Relaxed point defects in Na6TlI8 (Fm-3m)

Each is one defect in a periodic cell, named by the atoms that it adds and removes. Nearby atoms may have rearranged, and its site needn't be the most stable one. Unless it was free, the lattice is the bulk crystal's, which may come from another functional.

One Tl vacancy (I32Na24Tl3), relaxed in r2SCAN+rVV10:
59
Lattice="0 12.7392 0 -12.7392 0 0 0 0 12.7392" pbc="T T T"
I -9.213 0.001 -0.001
I -3.545 0.001 -0.001
Na -9.698 3.052 -0.001
Na -3.061 3.052 -0.001
I -6.379 3.305 -0.001
I -0.01 3.55 -0.001
I -9.443 6.371 -0.001
Tl -6.379 6.371 -0.001
I -3.315 6.371 -0.001
I -0.01 9.192 -0.001
I -6.379 9.436 -0.001
Na -9.698 9.689 -0.001
Na -3.061 9.689 -0.001
Na -0.01 3.047 3.046
Na -0.01 9.694 3.046
Na -9.698 0.001 3.05
Na -3.061 0.001 3.05
I -9.544 3.208 3.207
Na -6.379 3.178 3.176
I -3.215 3.208 3.207
Na -9.569 6.371 3.175
I -6.379 6.371 3.16
Na -3.19 6.371 3.175
I -9.544 9.533 3.207
I -3.215 9.533 3.207
Na -6.379 9.563 3.176
I -6.379 0.001 3.303
I -0.01 6.371 3.317
I -0.01 0.001 3.548
I -9.443 0.001 6.369
Tl -6.379 0.001 6.369
I -3.315 0.001 6.369
Na -9.569 3.177 6.369
I -6.379 3.162 6.369
Na -3.19 3.177 6.369
I -0.01 3.319 6.369
I -9.602 6.371 6.369
I -3.156 6.371 6.369
Tl -0.01 6.371 6.369
I -0.01 9.422 6.369
Na -9.569 9.564 6.369
I -6.379 9.579 6.369
Na -3.19 9.564 6.369
I -0.01 0.001 9.19
I -6.379 0.001 9.434
I -0.01 6.371 9.42
I -9.544 3.208 9.531
I -3.215 3.208 9.531
I -9.544 9.533 9.531
I -3.215 9.533 9.531
Na -6.379 3.178 9.562
Na -9.569 6.371 9.563
I -6.379 6.371 9.577
Na -3.19 6.371 9.563
Na -6.379 9.563 9.562
Na -9.698 0.001 9.688
Na -3.061 0.001 9.688
Na -0.01 3.047 9.692
Na -0.01 9.694 9.692

One I vacancy (I31Na24Tl4), relaxed in r2SCAN+rVV10:
59
Lattice="0 12.7392 0 -12.7392 0 0 0 0 12.7392" pbc="T T T"
Tl -12.374 0 0
I -2.869 0 0
I -6.412 3.051 0
Na -3.175 3.159 0
I -12.718 3.378 0
Na -9.565 3.35 0
I -9.68 6.37 0
Tl -6.351 6.37 0
I -3.068 6.37 0
I -12.718 9.361 0
Na -9.565 9.389 0
Na -3.175 9.581 0
I -6.412 9.688 0
I -6.412 0 3.051
I -9.583 3.147 3.147
Na -0.037 3.112 3.112
Na -9.519 6.37 3.135
Na -3.256 6.37 3.127
I -9.583 9.592 3.147
Na -0.037 9.627 3.112
Na -3.175 0 3.159
Na -6.372 3.179 3.179
I -3.193 3.201 3.201
I -3.193 9.539 3.201
Na -6.372 9.56 3.179
I -6.399 6.37 3.311
I -0.005 6.37 3.327
I -12.718 0 3.378
Na -9.565 0 3.35
I -9.68 0 6.37
Tl -6.351 0 6.37
I -3.068 0 6.37
Na -9.519 3.135 6.37
Na -3.256 3.127 6.37
I -6.399 3.311 6.37
I -0.005 3.327 6.37
I -9.695 6.37 6.37
I -3.072 6.37 6.37
Tl -0.026 6.37 6.37
I -6.399 9.428 6.37
I -0.005 9.412 6.37
Na -9.519 9.604 6.37
Na -3.256 9.612 6.37
I -12.718 0 9.361
Na -9.565 0 9.389
I -6.399 6.37 9.428
I -0.005 6.37 9.412
I -3.193 3.201 9.539
I -3.193 9.539 9.539
Na -3.175 0 9.581
I -9.583 3.147 9.592
Na -0.037 3.112 9.627
Na -6.372 3.179 9.56
Na -9.519 6.37 9.604
Na -3.256 6.37 9.612
I -9.583 9.592 9.592
Na -6.372 9.56 9.56
Na -0.037 9.627 9.627
I -6.412 0 9.688
